KGaC2O6 (R-3)

KGaC2O6 was derived from KAlC2O6 (R-3; itself a constructed crystal) by replacing Al by Ga.

How was it computed?
We optimised the atoms and lattice with plane-wave r2SCAN in our DFT code, keeping the symmetry. We then ran the hybrid HSE06 (VASP) on the result. For comparison we relaxed it with PBEsol (our DFT code) and the machine-learned potential SevenNet-0.

Computing times, on virtual CPUs of a shared AMD EPYC server
Method | k-points | One run
r2SCAN (our DFT code) | 7×7×7 | 55 s on 1 CPU
PBEsol (our DFT code) | 7×7×7 | 35 s on 1 CPU
r2SCAN (our DFT code, second run) | 7×7×7 | 30 s on 1 CPU
HSE12s (our DFT code) | 4×4×4 | 54 s on 1 CPU
HSE06 (VASP) | 4×4×4 | not given
HSE06+BSE (VASP) | 5×5×5 | not given
SevenNet-0 | n/a | under 1 s on 1 CPU
One run is the wall time to compute the 10-atom cell from scratch, at fixed geometry with those k-points, plus any analysis of its bands, orbitals and charges, which differs between methods. The time of a method with +BSE in its name includes its semilocal bands and screening, but not the run whose gap it borrows.

The formation energy's elemental references include diamond-cubic C.

Where are the atoms?
data_KGaC2O6
_symmetry_space_group_name_H-M 'R-3'
_symmetry_Int_Tables_number 148
_cell_length_a 4.748
_cell_length_b 4.748
_cell_length_c 18.243
_cell_angle_alpha 90
_cell_angle_beta 90
_cell_angle_gamma 120
loop_
_atom_site_label
_atom_site_fract_x
_atom_site_fract_y
_atom_site_fract_z
C1 0 0 0.2268
O1 0.4239 0.0419 0.1042
Ga1 0 0 0.5
K1 0 0 0

K has 6 O at 2.70 Å; Ga has 6 O at 1.97 Å; C has 3 O at 1.28 Å.

What is known of its stability?
At 0 K, r2SCAN finds no imaginary vibration at the zone centre.

What does the calculation predict?
Property | r2SCAN | HSE06 | PBEsol | SevenNet-0
Band gap (eV) | 4.62 | 5.91 | 3.89 | n/a
Formation energy (eV/atom) | −1.793 | n/a | −1.715 | −1.676
Volume per atom (Å³) | 11.87 | n/a | 11.89 | 12.44
Mean static permittivity | 6.7 | n/a | 7.2 | n/a
Bulk modulus (GPa) | n/a | n/a | 62 | 50
Harmonic-mean electron mass (m_e) | 1.011 | n/a | 1.064 | n/a
Mean electronic permittivity | 2.63 | n/a | 2.80 | n/a
Shear modulus (GPa) | n/a | n/a | 32 | 27

In r2SCAN the gap is indirect; the valence edge is mainly O p; the conduction edge is mainly C p, Ga s and O p. Excitons were added by the Bethe-Salpeter equation (HSE06+BSE, in VASP), on PBEsol bands moved rigidly to the gap of HSE06. In tests, such excitons' binding energies lay up to 35% above those of published calculations. The ions are held still. In a polar crystal their screening weakens the real binding, at times severalfold if it is well under 1 eV. The equation's k-mesh and limited bands can put its refractive index 5% off, or 10% near the absorption edge. HSE06's gap is often 1 to 3 eV too narrow in a wide-gap crystal, and about 1 eV in a thin film, which puts the excitons too low by as much, and an index up to 15% too high. In HSE06+BSE, the lowest direct exciton's binding energy is 2.49 eV, the lowest bright exciton's energy is 5.32 eV and the mean refractive index at 589 nm is 1.74. The binding energy counts from the smallest direct gap, and that exciton is dark or weak.